Relaxed structures: RaIn2Br6

In RaIn2Br6, a fraction x of the In atoms was replaced by Al. Every composition used one cell of 9 atoms with 2 of these sites, and the atoms and the lattice relaxed.

RaIn2Br6 (R3), relaxed in rev-vdW-DF2 (VASP):
{"group": "R3", "cell": {"a": 7.29, "c": 23.037}, "sites": [["Br", "9b", 0.0047, 0.6675, 0.2279], ["Br", "9b", 0.0079, 0.3391, 0.4254], ["In", "3a", 0, 0, 0.2669], ["In", "3a", 0, 0, 0.3868], ["Ra", "3a", 0, 0, 0.9936]]}

RaIn2Br6 (R3), relaxed in r2SCAN+D3(BJ)-ATM+SOC (our DFT code):
{"group": "R3", "cell": {"a": 7.349, "c": 23.279}, "sites": [["Br", "9b", 0.0002, 0.3282, 0.5752], ["Br", "9b", 0.003, 0.6618, 0.4381], ["In", "3a", 0, 0, 0.6143], ["In", "3a", 0, 0, 0.7323], ["Ra", "3a", 0, 0, 0.0062]]}

RaAlInBr6 (R3), relaxed in rVV10 (our DFT code) (doubtful: two programs disagree under rVV10):
{"group": "R3", "cell": {"a": 7.17, "c": 22.667}, "sites": [["Al", "3a", 0, 0, 0.2611], ["Br", "9b", 0.0114, 0.6506, 0.8963], ["Br", "9b", 0.0228, 0.3494, 0.4267], ["In", "3a", 0, 0, 0.379], ["Ra", "3a", 0, 0, 0.9981]]}

RaAlInBr6 (R3), relaxed in rev-vdW-DF2 (VASP):
{"group": "R3", "cell": {"a": 7.191, "c": 22.894}, "sites": [["Al", "3a", 0, 0, 0.7379], ["Br", "9b", 0.0082, 0.3506, 0.9078], ["Br", "9b", 0.0257, 0.6736, 0.436], ["In", "3a", 0, 0, 0.6221], ["Ra", "3a", 0, 0, 0.0011]]}

RaAlInBr6 (R3), relaxed in r2SCAN+D3(BJ)-ATM+SOC (our DFT code):
{"group": "R3", "cell": {"a": 7.251, "c": 23.124}, "sites": [["Al", "3a", 0, 0, 0.263], ["Br", "9b", 0.001, 0.3467, 0.0914], ["Br", "9b", 0.0309, 0.6726, 0.8979], ["In", "3a", 0, 0, 0.3773], ["Ra", "3a", 0, 0, 0.9995]]}

RaAlInBr6 (R3), relaxed in HSE06+D3(BJ) (our DFT code):
{"group": "R3", "cell": {"a": 7.098, "c": 22.588}, "sites": [["Al", "3a", 0, 0, 0.2626], ["Br", "9b", 0.0134, 0.6955, 0.2304], ["Br", "9b", 0.0178, 0.3421, 0.4257], ["In", "3a", 0, 0, 0.3793], ["Ra", "3a", 0, 0, 0.9973]]}

RaAl2Br6 (R3), relaxed in rev-vdW-DF2 (VASP):
{"group": "R3", "cell": {"a": 7.088, "c": 22.614}, "sites": [["Al", "3a", 0, 0, 0.2704], ["Al", "3a", 0, 0, 0.3829], ["Br", "9b", 0.0083, 0.3695, 0.0888], ["Br", "9b", 0.0126, 0.6951, 0.2309], ["Ra", "3a", 0, 0, 0.9951]]}

RaAl2Br6 (R3), relaxed in r2SCAN+D3(BJ)-ATM+SOC (our DFT code):
{"group": "R3", "cell": {"a": 7.133, "c": 22.802}, "sites": [["Al", "3a", 0, 0, 0.6176], ["Al", "3a", 0, 0, 0.7291], ["Br", "9b", 0.0297, 0.673, 0.435], ["Br", "9b", 0.0385, 0.3482, 0.2454], ["Ra", "3a", 0, 0, 0.0047]]}
